Relaxed structures: F-43m CdTe(110) on Fm-3m Na2O(111)

4 cells of CdTe(110) on 10 of Na2O(111), with [001] along [1-21]; the film is strained by +4.6% and +2.5% in the plane and −2.7% along its normal. The learned potential PET-MAD placed the film on the substrate, for up to three pairs of terminations. DFT then relaxed up to 6 Å on each side of the interface, with the rest of the substrate held and the rest of the film rigid, and the same atoms of each slab alone.

The interface (40 Cd, 120 Na, 60 O and 40 Te atoms), relaxed in r2SCAN+rVV10:
260
Lattice="0 6.6883 0 -19.3076 0 0 0 0 53.76" pbc="T T F"
Na -17.371 3.339 6.598
Na -13.51 3.339 6.598
Na -9.648 3.339 6.598
Na -5.787 3.339 6.598
Na -1.925 3.339 6.598
Na -19.302 6.683 6.598
Na -15.44 6.683 6.598
Na -11.579 6.683 6.598
Na -7.717 6.683 6.598
Na -3.856 6.683 6.598
O -17.372 1.113 7.421
O -13.51 1.113 7.421
O -9.649 1.113 7.421
O -5.787 1.113 7.421
O -1.926 1.113 7.421
O -19.302 4.457 7.421
O -15.441 4.457 7.421
O -11.579 4.457 7.421
O -7.718 4.457 7.421
O -3.856 4.457 7.421
Na -19.301 2.228 8.227
Na -15.44 2.228 8.227
Na -11.578 2.228 8.227
Na -7.717 2.228 8.227
Na -3.855 2.228 8.227
Na -17.37 5.572 8.227
Na -13.509 5.572 8.227
Na -9.648 5.572 8.227
Na -5.786 5.572 8.227
Na -1.925 5.572 8.227
Na -17.377 1.112 9.804
Na -13.515 1.112 9.804
Na -9.654 1.112 9.804
Na -5.792 1.112 9.804
Na -1.931 1.112 9.804
Na -15.446 4.456 9.804
Na -11.585 4.456 9.804
Na -7.723 4.456 9.804
Na -3.862 4.456 9.804
Na 0 4.456 9.804
O -19.305 2.228 10.583
O -15.443 2.228 10.583
O -11.582 2.228 10.583
O -7.72 2.228 10.583
O -3.859 2.228 10.583
O -17.374 5.572 10.583
O -13.512 5.572 10.583
O -9.651 5.572 10.583
O -5.789 5.572 10.583
O -1.928 5.572 10.583
Na -15.446 0 11.371
Na -11.585 0 11.371
Na -7.723 0 11.371
Na -3.862 0 11.371
Na 0 0 11.371
Na -17.377 3.344 11.371
Na -13.515 3.344 11.371
Na -9.654 3.344 11.371
Na -5.792 3.344 11.371
Na -1.931 3.344 11.371
Na -15.446 2.229 12.948
Na -11.585 2.229 12.948
Na -7.723 2.229 12.948
Na -3.862 2.229 12.948
Na 0 2.229 12.948
Na -17.377 5.574 12.948
Na -13.515 5.574 12.948
Na -9.654 5.574 12.948
Na -5.792 5.574 12.948
Na -1.931 5.574 12.948
O -15.446 0 13.736
O -11.585 0 13.736
O -7.723 0 13.736
O -3.862 0 13.736
O 0 0 13.736
O -17.377 3.344 13.736
O -13.515 3.344 13.736
O -9.654 3.344 13.736
O -5.792 3.344 13.736
O -1.931 3.344 13.736
Na -17.377 1.115 14.524
Na -13.515 1.115 14.524
Na -9.654 1.115 14.524
Na -5.792 1.115 14.524
Na -1.931 1.115 14.524
Na -15.446 4.459 14.524
Na -11.585 4.459 14.524
Na -7.723 4.459 14.524
Na -3.862 4.459 14.524
Na 0 4.459 14.524
Na -15.446 0 16.101
Na -11.585 0 16.101
Na -7.723 0 16.101
Na -3.862 0 16.101
Na 0 0 16.101
Na -17.377 3.344 16.101
Na -13.515 3.344 16.101
Na -9.654 3.344 16.101
Na -5.792 3.344 16.101
Na -1.931 3.344 16.101
O -17.377 1.115 16.889
O -13.515 1.115 16.889
O -9.654 1.115 16.889
O -5.792 1.115 16.889
O -1.931 1.115 16.889
O -15.446 4.459 16.889
O -11.585 4.459 16.889
O -7.723 4.459 16.889
O -3.862 4.459 16.889
O 0 4.459 16.889
Na -15.446 2.229 17.677
Na -11.585 2.229 17.677
Na -7.723 2.229 17.677
Na -3.862 2.229 17.677
Na 0 2.229 17.677
Na -17.377 5.574 17.677
Na -13.515 5.574 17.677
Na -9.654 5.574 17.677
Na -5.792 5.574 17.677
Na -1.931 5.574 17.677
Na -17.378 1.12 19.262
Na -13.517 1.118 19.262
Na -9.656 1.116 19.262
Na -5.793 1.117 19.263
Na -1.932 1.119 19.263
Na -15.448 4.459 19.263
Na -11.588 4.455 19.261
Na -7.724 4.451 19.26
Na -3.861 4.455 19.261
Na -0.001 4.459 19.263
O -15.446 2.232 20.047
O -0.003 2.232 20.047
O -17.378 5.577 20.046
O -13.516 5.573 20.045
O -9.656 5.564 20.042
O -5.794 5.565 20.042
O -1.933 5.574 20.046
O -11.583 2.231 20.054
O -7.725 2.232 20.056
O -3.866 2.231 20.053
Na -15.446 0.005 20.836
Na -0.003 0.004 20.836
Na -17.379 3.346 20.849
Na -11.584 6.686 20.83
Na -7.725 6.682 20.822
Na -3.866 6.686 20.831
Na -13.521 3.344 20.852
Na -9.66 3.34 20.856
Na -5.79 3.341 20.856
Na -1.929 3.345 20.853
Na -15.451 2.22 22.443
Na -11.595 2.207 22.446
Na -7.726 2.204 22.439
Na -3.859 2.207 22.445
Na -0.002 2.221 22.442
Na -17.38 5.597 22.427
Na -13.52 5.589 22.428
Na -9.656 5.58 22.423
Na -5.797 5.581 22.424
Na -1.932 5.592 22.43
O -15.442 0.005 23.195
O -0.009 0.006 23.196
O -17.381 3.347 23.205
O -13.529 3.341 23.22
O -5.789 3.336 23.249
O -1.924 3.342 23.217
O -11.572 6.684 23.177
O -7.728 6.68 23.158
O -3.881 6.685 23.18
O -9.663 3.335 23.253
Na -7.725 4.441 24.011
Na -19.295 4.479 24.018
Na -15.468 4.477 24.017
Na -11.613 4.454 24.005
Na -3.839 4.456 24.005
Na -17.38 1.115 24.096
Na -13.515 1.1 24.101
Na -9.649 1.082 24.086
Na -5.805 1.083 24.087
Na -1.938 1.105 24.102
Te -17.326 5.759 26.735
Te -12.524 5.875 26.761
Te -2.816 5.855 26.757
Te -7.668 5.974 26.77
Cd -10.06 4.61 27.359
Cd -5.284 4.607 27.375
Cd -14.887 4.573 27.525
Cd -0.449 4.567 27.536
Cd -17.321 0.707 29.047
Cd -12.47 0.768 29.104
Cd -7.672 0.809 29.148
Cd -2.868 0.758 29.094
Te -10.083 2.399 29.097
Te -5.256 2.391 29.103
Te -14.913 2.312 29.152
Te -0.426 2.304 29.157
Cd -14.91 4.129 31.373
Cd -10.083 4.129 31.373
Cd -5.256 4.129 31.373
Cd -0.429 4.129 31.373
Te -17.323 5.719 31.373
Te -12.496 5.719 31.373
Te -7.67 5.719 31.373
Te -2.843 5.719 31.373
Cd -17.323 0.784 33.619
Cd -12.497 0.784 33.619
Cd -7.67 0.784 33.619
Cd -2.843 0.784 33.619
Te -14.91 2.375 33.619
Te -10.083 2.375 33.619
Te -5.256 2.375 33.619
Te -0.429 2.375 33.619
Cd -14.91 4.129 35.864
Cd -10.083 4.129 35.864
Cd -5.256 4.129 35.864
Cd -0.429 4.129 35.864
Te -17.323 5.719 35.865
Te -12.496 5.719 35.865
Te -7.67 5.719 35.865
Te -2.843 5.719 35.865
Cd -17.323 0.784 38.11
Cd -12.497 0.784 38.11
Cd -7.67 0.784 38.11
Cd -2.843 0.784 38.11
Te -14.91 2.375 38.11
Te -10.083 2.375 38.11
Te -5.256 2.375 38.11
Te -0.429 2.375 38.11
Cd -14.91 4.129 40.356
Cd -10.083 4.129 40.356
Cd -5.256 4.129 40.356
Cd -0.429 4.129 40.356
Te -17.323 5.719 40.356
Te -12.496 5.719 40.356
Te -7.67 5.719 40.356
Te -2.843 5.719 40.356
Cd -17.323 0.784 42.601
Cd -12.497 0.784 42.601
Cd -7.67 0.784 42.601
Cd -2.843 0.784 42.601
Te -14.91 2.375 42.601
Te -10.083 2.375 42.601
Te -5.256 2.375 42.601
Te -0.429 2.375 42.601
Te -17.322 5.69 44.835
Te -12.495 5.69 44.835
Te -7.669 5.69 44.835
Te -2.842 5.69 44.835
Cd -14.906 4.105 44.907
Cd -10.079 4.105 44.907
Cd -5.252 4.105 44.907
Cd -0.425 4.105 44.907
Cd -17.323 1.277 46.471
Cd -12.497 1.277 46.471
Cd -7.67 1.277 46.471
Cd -2.843 1.277 46.471
Te -14.909 2.501 47.223
Te -10.082 2.501 47.223
Te -5.255 2.501 47.223
Te -0.428 2.501 47.223

The strained slab of F-43m CdTe(110) alone (40 Cd and 40 Te atoms), relaxed in r2SCAN+rVV10:
80
Lattice="0 6.6883 0 -19.3076 0 0 0 0 33.6" pbc="T T F"
Te -17.319 5.8 6.57
Te -12.493 5.801 6.569
Te -7.667 5.802 6.568
Te -2.841 5.802 6.569
Cd -14.906 4.578 7.322
Cd -10.082 4.58 7.322
Cd -5.256 4.58 7.321
Cd -0.43 4.582 7.319
Cd -17.323 0.722 8.878
Cd -12.494 0.724 8.88
Cd -7.668 0.723 8.88
Cd -2.842 0.724 8.88
Te -14.91 2.303 8.956
Te -10.083 2.305 8.955
Te -5.257 2.304 8.955
Te -0.429 2.306 8.953
Cd -14.911 4.091 11.182
Cd -10.084 4.091 11.182
Cd -5.257 4.091 11.182
Cd -0.431 4.091 11.182
Te -17.325 5.681 11.182
Te -12.498 5.681 11.182
Te -7.671 5.681 11.182
Te -2.844 5.681 11.182
Cd -17.325 0.747 13.428
Cd -12.498 0.747 13.428
Cd -7.671 0.747 13.428
Cd -2.844 0.747 13.428
Te -14.911 2.337 13.428
Te -10.084 2.337 13.428
Te -5.257 2.337 13.428
Te -0.43 2.337 13.428
Cd -14.911 4.091 15.673
Cd -10.084 4.091 15.673
Cd -5.257 4.091 15.673
Cd -0.431 4.091 15.673
Te -17.325 5.681 15.673
Te -12.498 5.681 15.673
Te -7.671 5.681 15.673
Te -2.844 5.681 15.673
Cd -17.325 0.747 17.919
Cd -12.498 0.747 17.919
Cd -7.671 0.747 17.919
Cd -2.844 0.747 17.919
Te -14.911 2.337 17.919
Te -10.084 2.337 17.919
Te -5.257 2.337 17.919
Te -0.43 2.337 17.919
Cd -14.911 4.091 20.164
Cd -10.084 4.091 20.164
Cd -5.257 4.091 20.164
Cd -0.431 4.091 20.164
Te -17.325 5.681 20.165
Te -12.498 5.681 20.165
Te -7.671 5.681 20.165
Te -2.844 5.681 20.165
Cd -17.325 0.747 22.41
Cd -12.498 0.747 22.41
Cd -7.671 0.747 22.41
Cd -2.844 0.747 22.41
Te -14.911 2.337 22.41
Te -10.084 2.337 22.41
Te -5.257 2.337 22.41
Te -0.43 2.337 22.41
Te -17.323 5.652 24.644
Te -12.497 5.652 24.644
Te -7.67 5.652 24.644
Te -2.843 5.652 24.644
Cd -14.907 4.067 24.716
Cd -10.081 4.067 24.716
Cd -5.254 4.067 24.716
Cd -0.427 4.067 24.716
Cd -17.325 1.239 26.28
Cd -12.498 1.239 26.28
Cd -7.671 1.239 26.28
Cd -2.844 1.239 26.28
Te -14.91 2.463 27.032
Te -10.083 2.463 27.032
Te -5.256 2.463 27.032
Te -0.429 2.463 27.032
